Relaxed crystal structures

BaGa12O19 (P63mc), relaxed in HSE06:
{"group": "P6_3mc", "cell": {"a": 5.806, "c": 23.034}, "sites": [["Ba", "2b", "1/3", "2/3", -0.0007], ["Ga", "2a", 0, 0, 0.0121], ["Ga", "2a", 0, 0, 0.2511], ["Ga", "2b", "1/3", "2/3", 0.2781], ["Ga", "2b", "1/3", "2/3", 0.4402], ["Ga", "2b", "1/3", "2/3", 0.5615], ["Ga", "2b", "1/3", "2/3", 0.7237], ["Ga", "6c", 0.1676, 0.8324, 0.8593], ["Ga", "6c", 0.1692, 0.8308, 0.1431], ["O", "2a", 0, 0, 0.1015], ["O", "2a", 0, 0, 0.3967], ["O", "2b", "1/3", "2/3", 0.196], ["O", "2b", "1/3", "2/3", 0.8056], ["O", "6c", 0.1549, 0.8451, 0.6984], ["O", "6c", 0.1559, 0.8441, 0.3019], ["O", "6c", 0.1818, 0.8182, 0.5022], ["O", "6c", 0.4971, 0.5029, 0.103], ["O", "6c", 0.4976, 0.5024, 0.8991]]}

BaGa12O19 (P63mc), relaxed in r2SCAN:
{"group": "P6_3mc", "cell": {"a": 5.809, "c": 22.997}, "sites": [["Ba", "2b", "1/3", "2/3", -0.0004], ["Ga", "2a", 0, 0, 0.0107], ["Ga", "2a", 0, 0, 0.2511], ["Ga", "2b", "1/3", "2/3", 0.2782], ["Ga", "2b", "1/3", "2/3", 0.4402], ["Ga", "2b", "1/3", "2/3", 0.5615], ["Ga", "2b", "1/3", "2/3", 0.7237], ["Ga", "6c", 0.1675, 0.8325, 0.8594], ["Ga", "6c", 0.169, 0.831, 0.1429], ["O", "2a", 0, 0, 0.1011], ["O", "2a", 0, 0, 0.3978], ["O", "2b", "1/3", "2/3", 0.196], ["O", "2b", "1/3", "2/3", 0.8056], ["O", "6c", 0.1549, 0.8451, 0.6984], ["O", "6c", 0.1557, 0.8443, 0.3022], ["O", "6c", 0.1821, 0.8179, 0.5019], ["O", "6c", 0.4972, 0.5028, 0.1029], ["O", "6c", 0.4977, 0.5023, 0.8991]]}

GaGeO3 (P-31m), relaxed in HSE06:
{"group": "P-31m", "cell": {"a": 4.958, "c": 5.851}, "sites": [["Ga", "2c", "1/3", "2/3", 0], ["Ge", "2e", 0, 0, 0.2927], ["O", "6k", 0.3367, 0, 0.186]]}
